Relaxed surfaces of MgZr3Tc2 (P4/mmm)

Miller indices refer to the conventional cell with roughly a = 3.3 Å, c = 10.5 Å. A slab's termination, or an adsorbate's site, needn't be the most stable one. Unless it was free, the lattice is the bulk crystal's, which may come from another functional.

A (001) slab (1 Mg, 2 Tc and 3 Zr atoms), relaxed in r2SCAN with the first 2 atoms held:
6
Lattice="3.3267 0 0 0 3.3267 0 0 0 23.4457" pbc="T T F"
Zr 1.663 1.663 10.665
Tc 0 0 12.364
Zr 1.663 1.663 7.522
Tc 0 0 8.942
Zr 1.663 1.663 13.845
Mg 0 0 16.014
